Relaxed structures from a DFT study of gaseous PdO2; name: palladium dioxide

They can include metastable forms and fragments. An ion may have rearranged or come apart. Learned potentials proposed many of the starting structures.

The neutral form of PdO2 (2 O and 1 Pd atoms, triplet), relaxed in ωB97X-D3(BJ):
3
pbc="F F F"
Pd 0.011 -0.013 -0.018
O -0.841 1.019 1.253
O 0.83 -1.006 -1.235

The cation of PdO2 (2 O and 1 Pd atoms, charge +1, doublet), relaxed in ωB97X-D3(BJ):
3
pbc="F F F"
Pd -0.023 0.022 0.031
O -0.879 0.998 1.261
O 0.902 -1.02 -1.293

The anion of PdO2 (2 O and 1 Pd atoms, charge -1, doublet), relaxed in ωB97X-D3(BJ):
3
pbc="F F F"
Pd -0.01 0.012 0.015
O -0.819 1.03 1.246
O 0.829 -1.042 -1.261
